Relaxed crystal structures

CsGaI3 (R-3m), relaxed in r2SCAN+rVV10:
{"group": "R-3m", "cell": {"a": 8.247, "c": 23.276}, "sites": [["Cs", "6c", 0, 0, 0.2418], ["Ga", "6c", 0, 0, 0.0509], ["I", "18h", 0.1642, 0.8358, 0.575]]}

CsGaI4 (I-42m), relaxed in r2SCAN+rVV10:
{"group": "I-42m", "cell": {"a": 7.9, "c": 9.587}, "sites": [["Cs", "2a", 0, 0, 0], ["Ga", "2b", 0, 0, 0.5], ["I", "8i", 0.1852, 0.1852, 0.342]]}

CsGaI4 (I222), relaxed in r2SCAN+rVV10:
{"group": "I222", "cell": {"a": 6.642, "b": 9.051, "c": 9.539}, "sites": [["Cs", "2a", 0, 0, 0], ["Ga", "2c", 0, 0, 0.5], ["I", "8k", 0.2283, 0.1582, 0.6566]]}

CsGa2I7 (C2), relaxed in r2SCAN+rVV10:
{"group": "C2", "cell": {"a": 13.233, "b": 6.212, "c": 11.425, "beta": 116.1}, "sites": [["Cs", "2b", 0, 0, 0.5], ["Ga", "4c", 0.1233, 0.2958, 0.1974], ["I", "2a", 0, 0.0314, 0], ["I", "4c", 0.2374, 0.035, 0.3807], ["I", "4c", -0.0154, 0.499, 0.2552], ["I", "4c", 0.2483, 0.5253, 0.1353]]}

Cs2ScGaI6 (R-3), relaxed in r2SCAN+rVV10:
{"group": "R-3", "cell": {"a": 8.51, "c": 20.375}, "sites": [["Cs", "6c", 0, 0, 0.251], ["Sc", "3a", 0, 0, 0], ["Ga", "3b", 0, 0, 0.5], ["I", "18f", 0.016, 0.47, 0.7478]]}

CsGaTeSe (C2/m), relaxed in r2SCAN+rVV10:
{"group": "C2/m", "cell": {"a": 8.72, "b": 12.425, "c": 6.528, "beta": 123.21}, "sites": [["Cs", "4g", 0, 0.2101, 0], ["Ga", "4i", 0.496, 0, 0.7349], ["Te", "4i", 0.2265, 0, 0.8071], ["Se", "4h", 0, 0.35, 0.5]]}

CsGaI3 (P-3m1), relaxed in r2SCAN+rVV10:
{"group": "P-3m1", "cell": {"a": 8.23, "c": 7.413}, "sites": [["Cs", "2d", "1/3", "2/3", 0.7774], ["Ga", "2c", 0, 0, 0.1604], ["I", "6i", 0.1735, 0.347, 0.2689]]}

Cs2Ga2I3Br3 (R3m), relaxed in r2SCAN+rVV10:
{"group": "R3m", "cell": {"a": 8.038, "c": 22.837}, "sites": [["Cs", "3a", 0, 0, 0.2476], ["Cs", "3a", 0, 0, 0.7685], ["Ga", "3a", 0, 0, 0.0526], ["Ga", "3a", 0, 0, 0.9488], ["I", "9b", 0.1714, 0.3428, 0.096], ["Br", "9b", -0.1585, -0.317, -0.0918]]}

CsGaI4 (I-4), relaxed in PBEsol:
{"group": "I-4", "cell": {"a": 9.107, "c": 6.298}, "sites": [["Cs", "2d", 0, 0.5, 0.75], ["Ga", "2a", 0, 0, 0], ["I", "8g", 0.1158, 0.203, 0.2263]]}

CsGaI4 (P4/n), relaxed in r2SCAN+rVV10:
{"group": "P4/n", "origin": 1, "cell": {"a": 9.221, "c": 6.009}, "sites": [["Cs", "2c", 0, 0.5, 0.7686], ["Ga", "2a", 0, 0, 0], ["I", "8g", 0.1057, 0.2021, 0.2448]]}

CsGaI4 (I41/a), relaxed in r2SCAN+rVV10:
{"group": "I4_1/a", "origin": 1, "cell": {"a": 7.823, "c": 18.401}, "sites": [["Cs", "4b", 0, 0, 0.5], ["Ga", "4a", 0, 0, 0], ["I", "16f", 0.2342, 0.132, 0.0795]]}
